Relaxed crystal structures

MgInAsTe (Pmn21), relaxed in r2SCAN+rVV10:
{"group": "Pmn2_1", "cell": {"a": 4.356, "b": 7.799, "c": 7.187}, "sites": [["In", "2a", 0, 0.0535, 0], ["As", "2a", 0, 0.0912, 0.3641], ["Mg", "2a", 0, 0.4078, 0.4739], ["Te", "2a", 0, 0.3996, 0.8613]]}

MgInAsTe (Pmn21), relaxed in r2SCANh:
{"group": "Pmn2_1", "cell": {"a": 4.37, "b": 7.807, "c": 7.2}, "sites": [["In", "2a", 0, 0.0552, 0], ["As", "2a", 0, 0.0888, 0.3644], ["Mg", "2a", 0, 0.4057, 0.4744], ["Te", "2a", 0, 0.4016, 0.862]]}

MgInAsTe (Pca21), relaxed in r2SCAN+rVV10:
{"group": "Pca2_1", "cell": {"a": 7.609, "b": 8.947, "c": 7.183}, "sites": [["In", "4a", 0.0984, 0.9034, 0], ["As", "4a", 0.0838, 0.8736, 0.3643], ["Mg", "4a", 0.0753, 0.3652, 0.9795], ["Te", "4a", 0.0736, 0.3642, 0.3679]]}

MgInSbTe (Pca21), relaxed in r2SCAN+rVV10:
{"group": "Pca2_1", "cell": {"a": 7.919, "b": 9.184, "c": 7.517}, "sites": [["In", "4a", 0.089, 0.8927, 0], ["Sb", "4a", 0.0806, 0.862, 0.372], ["Mg", "4a", 0.0903, 0.3808, 1.0074], ["Te", "4a", 0.0777, 0.3718, 0.3801]]}

Mg3Sb2 (P-3m1), no spin, relaxed in r2SCAN+rVV10:
{"group": "P-3m1", "cell": {"a": 4.554, "c": 7.216}, "sites": [["Mg", "1a", 0, 0, 0], ["Mg", "2d", "1/3", "2/3", 0.6335], ["Sb", "2d", "1/3", "2/3", 0.2279]]}

MgInSbTe (Pmn21), relaxed in r2SCAN+rVV10:
{"group": "Pmn2_1", "cell": {"a": 4.581, "b": 9.184, "c": 6.496}, "sites": [["In", "2a", 0, 0.1076, 0], ["Sb", "2a", 0, 0.8619, 0.746], ["Mg", "2a", 0, 0.6205, 0.0099], ["Te", "2a", 0, 0.3731, 0.7576]]}

MgInSbTe (P42/m), relaxed in r2SCAN+rVV10:
{"group": "P4_2/m", "cell": {"a": 11.103, "c": 4.609}, "sites": [["In", "4j", 0.2265, 0.9127, 0], ["Sb", "4j", 0.0499, 0.7308, 0], ["Mg", "4j", 0.2432, 0.5639, 0], ["Te", "4j", 0.4265, 0.7397, 0]]}

MgInSbTe (I212121), relaxed in r2SCAN+rVV10:
{"group": "I2_12_12_1", "cell": {"a": 6.512, "b": 6.569, "c": 12.859}, "sites": [["Mg", "4c", 0, 0.25, 0.12], ["In", "4c", 0, 0.25, 0.6419], ["Sb", "4a", 0.7689, 0, 0.25], ["Te", "4b", 0.25, -0.0107, 0]]}
